Relaxed structures from a DFT study of WSi2 (I4/mmm); C11b structure, in uniaxial strain normal to (001)

They can include metastable forms, forms that only their symmetry keeps from distorting, and reference structures, such as a clean host or a free molecule. Many lattices were held, and may come from another functional.

The crystal (WSi2), relaxed in r2SCAN with its uniaxial tensile strain held at 1.2% and no other strain:
{"group": "I4/mmm", "cell": {"a": 3.211, "c": 7.894}, "sites": [["Si", "4e", 0, 0, 0.3351], ["W", "2a", 0, 0, 0]]}

The crystal (WSi2), relaxed in r2SCAN with its uniaxial tensile strain held at 3% and no other strain:
{"group": "I4/mmm", "cell": {"a": 3.211, "c": 8.034}, "sites": [["Si", "4e", 0, 0, 0.3356], ["W", "2a", 0, 0, 0]]}

The crystal (WSi2), relaxed in r2SCAN with its uniaxial tensile strain held at 6% and no other strain:
{"group": "I4/mmm", "cell": {"a": 3.211, "c": 8.268}, "sites": [["Si", "4e", 0, 0, 0.3371], ["W", "2a", 0, 0, 0]]}

The crystal (WSi2), relaxed in r2SCAN with its uniaxial tensile strain held at 9% and no other strain:
{"group": "I4/mmm", "cell": {"a": 3.211, "c": 8.502}, "sites": [["Si", "4e", 0, 0, 0.339], ["W", "2a", 0, 0, 0]]}

The crystal (WSi2), relaxed in r2SCAN with its uniaxial tensile strain held at 12% and no other strain:
{"group": "I4/mmm", "cell": {"a": 3.211, "c": 8.736}, "sites": [["Si", "4e", 0, 0, 0.3415], ["W", "2a", 0, 0, 0]]}

The crystal (WSi2), relaxed in r2SCAN with its uniaxial tensile strain held at 18% and no other strain:
{"group": "I4/mmm", "cell": {"a": 3.211, "c": 9.204}, "sites": [["Si", "4e", 0, 0, 0.3492], ["W", "2a", 0, 0, 0]]}

The crystal (WSi2), relaxed in r2SCAN with its uniaxial tensile strain held at 21% and no other strain:
{"group": "I4/mmm", "cell": {"a": 3.211, "c": 9.438}, "sites": [["Si", "4e", 0, 0, 0.3536], ["W", "2a", 0, 0, 0]]}

The crystal (WSi2), relaxed in r2SCAN with its uniaxial tensile strain held at 15% and no other strain:
{"group": "I4/mmm", "cell": {"a": 3.211, "c": 8.97}, "sites": [["Si", "4e", 0, 0, 0.3451], ["W", "2a", 0, 0, 0]]}

The crystal (WSi2), relaxed in PBEsol with its uniaxial tensile strain held at 1.2% and no other strain:
{"group": "I4/mmm", "cell": {"a": 3.203, "c": 7.91}, "sites": [["Si", "4e", 0, 0, 0.3348], ["W", "2a", 0, 0, 0]]}

The crystal (WSi2), relaxed in PBEsol with its uniaxial tensile strain held at 3% and no other strain:
{"group": "I4/mmm", "cell": {"a": 3.203, "c": 8.051}, "sites": [["Si", "4e", 0, 0, 0.3352], ["W", "2a", 0, 0, 0]]}

The crystal (WSi2), relaxed in PBEsol with its uniaxial tensile strain held at 6% and no other strain:
{"group": "I4/mmm", "cell": {"a": 3.203, "c": 8.285}, "sites": [["Si", "4e", 0, 0, 0.3365], ["W", "2a", 0, 0, 0]]}

The crystal (WSi2), relaxed in PBEsol with its uniaxial tensile strain held at 9% and no other strain:
{"group": "I4/mmm", "cell": {"a": 3.203, "c": 8.52}, "sites": [["Si", "4e", 0, 0, 0.3381], ["W", "2a", 0, 0, 0]]}

The crystal (WSi2), relaxed in PBEsol with its uniaxial tensile strain held at 12% and no other strain:
{"group": "I4/mmm", "cell": {"a": 3.203, "c": 8.754}, "sites": [["Si", "4e", 0, 0, 0.3406], ["W", "2a", 0, 0, 0]]}

The crystal (WSi2), relaxed in PBEsol with its uniaxial tensile strain held at 15% and no other strain:
{"group": "I4/mmm", "cell": {"a": 3.203, "c": 8.989}, "sites": [["Si", "4e", 0, 0, 0.3441], ["W", "2a", 0, 0, 0]]}

The crystal (WSi2), relaxed in PBEsol with its uniaxial tensile strain held at 21% and no other strain:
{"group": "I4/mmm", "cell": {"a": 3.203, "c": 9.458}, "sites": [["Si", "4e", 0, 0, 0.3516], ["W", "2a", 0, 0, 0]]}

The crystal (WSi2), relaxed in PBEsol with its uniaxial tensile strain held at 18% and no other strain:
{"group": "I4/mmm", "cell": {"a": 3.203, "c": 9.223}, "sites": [["Si", "4e", 0, 0, 0.3475], ["W", "2a", 0, 0, 0]]}

The crystal (WSi2), relaxed in RPBE with its uniaxial tensile strain held at 1.2% and no other strain:
{"group": "I4/mmm", "cell": {"a": 3.241, "c": 7.985}, "sites": [["Si", "4e", 0, 0, 0.3348], ["W", "2a", 0, 0, 0]]}

The crystal (WSi2), relaxed in RPBE with its uniaxial tensile strain held at 3% and no other strain:
{"group": "I4/mmm", "cell": {"a": 3.241, "c": 8.127}, "sites": [["Si", "4e", 0, 0, 0.3352], ["W", "2a", 0, 0, 0]]}

The crystal (WSi2), relaxed in RPBE with its uniaxial tensile strain held at 6% and no other strain:
{"group": "I4/mmm", "cell": {"a": 3.241, "c": 8.363}, "sites": [["Si", "4e", 0, 0, 0.3364], ["W", "2a", 0, 0, 0]]}

The crystal (WSi2), relaxed in RPBE with its uniaxial tensile strain held at 9% and no other strain:
{"group": "I4/mmm", "cell": {"a": 3.241, "c": 8.6}, "sites": [["Si", "4e", 0, 0, 0.3381], ["W", "2a", 0, 0, 0]]}

The crystal (WSi2), relaxed in RPBE with its uniaxial tensile strain held at 12% and no other strain:
{"group": "I4/mmm", "cell": {"a": 3.241, "c": 8.837}, "sites": [["Si", "4e", 0, 0, 0.3406], ["W", "2a", 0, 0, 0]]}

The crystal (WSi2), relaxed in RPBE with its uniaxial tensile strain held at 15% and no other strain:
{"group": "I4/mmm", "cell": {"a": 3.241, "c": 9.073}, "sites": [["Si", "4e", 0, 0, 0.3441], ["W", "2a", 0, 0, 0]]}

The crystal (WSi2), relaxed in RPBE with its uniaxial tensile strain held at 18% and no other strain:
{"group": "I4/mmm", "cell": {"a": 3.241, "c": 9.31}, "sites": [["Si", "4e", 0, 0, 0.348], ["W", "2a", 0, 0, 0]]}

The crystal (WSi2), relaxed in RPBE with its uniaxial tensile strain held at 21% and no other strain:
{"group": "I4/mmm", "cell": {"a": 3.241, "c": 9.547}, "sites": [["Si", "4e", 0, 0, 0.3519], ["W", "2a", 0, 0, 0]]}

The crystal (WSi2), relaxed in RPBE with its uniaxial tensile strain held at 16.32% and no other strain:
{"group": "I4/mmm", "cell": {"a": 3.241, "c": 9.177}, "sites": [["Si", "4e", 0, 0, 0.3455], ["W", "2a", 0, 0, 0]]}
